Relaxed crystal structures

KAl2(PO4)2F·4H2O (Pba2), relaxed in HSE06+D3:
{"group": "Pba2", "cell": {"a": 9.242, "b": 9.702, "c": 5.471}, "sites": [["K", "2a", 0, 0, 0.0031], ["Al", "4c", 0.1425, 0.3906, 0.0468], ["H", "4c", 0.0162, 0.728, 0.3679], ["H", "4c", 0.1482, 0.227, 0.4004], ["H", "4c", 0.2151, 0.8831, 0.4389], ["H", "4c", 0.2258, 0.5377, 0.4125], ["P", "4c", 0.1457, 0.6761, 0.7944], ["O", "4c", 0.0194, 0.3237, 0.8159], ["O", "4c", 0.073, 0.2486, 0.2788], ["O", "4c", 0.1842, 0.7077, 0.5271], ["O", "4c", 0.2102, 0.5359, 0.8628], ["O", "4c", 0.2036, 0.7864, 0.9672], ["O", "4c", 0.2367, 0.9575, 0.3235], ["F", "2b", 0, 0.5, 0.1812]]}

CaPO3F·2H2O (P-1), relaxed in HSE06+D3:
{"group": "P-1", "cell": {"a": 5.695, "b": 5.984, "c": 8.253, "alpha": 109, "beta": 92.51, "gamma": 113.63}, "sites": [["Ca", "2i", 0.0232, 0.3258, 0.1485], ["H", "2i", 0.1126, 0.8595, 0.3662], ["H", "2i", 0.1939, 0.773, 0.5099], ["H", "2i", 0.2293, 0.2904, 0.4763], ["H", "2i", 0.3922, 0.2043, 0.3363], ["P", "2i", 0.4434, 0.1513, 0.847], ["O", "2i", 0.0817, 0.7066, 0.395], ["O", "2i", 0.2521, 0.1474, 0.9667], ["O", "2i", 0.2242, 0.2106, 0.3533], ["O", "2i", 0.2714, 0.6938, 0.0674], ["O", "2i", 0.3628, 0.8738, 0.7168], ["F", "2i", 0.4075, 0.3067, 0.7321]]}

LiTlHPO3 (C2), relaxed in HSE06+D3:
{"group": "C2", "cell": {"a": 14.184, "b": 5.003, "c": 5.3, "beta": 90.61}, "sites": [["Li", "4c", 0.2484, 0, 0.184], ["Tl", "4c", 0.089, 0.0303, 0.7509], ["H", "4c", 0.0574, 0.6011, 0.2186], ["P", "4c", 0.1432, 0.492, 0.3088], ["O", "4c", 0.1366, 0.1918, 0.2667], ["O", "4c", 0.1493, 0.5618, 0.5878], ["O", "4c", 0.2204, 0.6226, 0.1524]]}

Ca(H2PO4)2·H2O (P-1), relaxed in HSE06+D3:
{"group": "P-1", "cell": {"a": 5.577, "b": 6.193, "c": 11.791, "alpha": 93.34, "beta": 96.13, "gamma": 113.96}, "sites": [["Ca", "2i", 0.0376, 0.2756, 0.1039], ["H", "2i", 0.049, 0.2127, 0.4942], ["H", "2i", 0.0448, 0.6374, 0.3093], ["H", "2i", 0.1694, 0.6148, 0.6924], ["H", "2i", 0.3116, 0.43, 0.792], ["H", "2i", 0.3399, 0.7975, 0.5214], ["H", "2i", 0.4347, 0.0441, 0.1945], ["P", "2i", 0.2735, 0.1137, 0.3745], ["P", "2i", 0.4696, 0.2227, 0.9022], ["O", "2i", 0.0752, 0.5019, 0.7436], ["O", "2i", 0.1583, 0.2758, 0.4327], ["O", "2i", 0.1731, 0.8728, 0.4202], ["O", "2i", 0.2181, 0.1037, 0.2463], ["O", "2i", 0.2387, 0.1604, 0.9672], ["O", "2i", 0.2538, 0.6705, 0.0344], ["O", "2i", 0.4095, 0.9802, 0.8295], ["O", "2i", 0.416, 0.7596, 0.5935], ["O", "2i", 0.4777, 0.4101, 0.816]]}

YPO4·2H2O (C2/c), relaxed in HSE06+D3:
{"group": "C2/c", "cell": {"a": 6.128, "b": 14.824, "c": 5.531, "beta": 115.81}, "sites": [["Y", "4e", 0, 0.1697, 0.25], ["H", "8f", 0.2465, 0.0852, 0.766], ["H", "8f", 0.2477, 0.0021, 0.5877], ["P", "4e", 0, 0.6691, 0.25], ["O", "8f", 0.0866, 0.2723, 0.5801], ["O", "8f", 0.2197, 0.0672, 0.5843], ["O", "8f", 0.2233, 0.388, 0.9205]]}

Hg2PI (Pmma), relaxed in HSE06+D3:
{"group": "Pmma", "cell": {"a": 10.569, "b": 4.496, "c": 10.081}, "sites": [["Hg", "2a", 0, 0, 0], ["Hg", "2e", 0.25, 0, 0.2541], ["Hg", "4j", 0.0494, 0.5, 0.7075], ["P", "4i", 0.0231, 0, 0.2379], ["I", "2f", 0.25, 0.5, 0.507], ["I", "2f", 0.25, 0.5, 0.9636]]}

Hg2PI (Pnma), relaxed in HSE06+D3:
{"group": "Pnma", "cell": {"a": 7.594, "b": 7.373, "c": 8.848}, "sites": [["Hg", "4a", 0, 0, 0], ["Hg", "4c", 0.0498, 0.25, 0.362], ["P", "4c", 0.3735, 0.25, 0.369], ["I", "4c", 0.3792, 0.25, 0.8562]]}
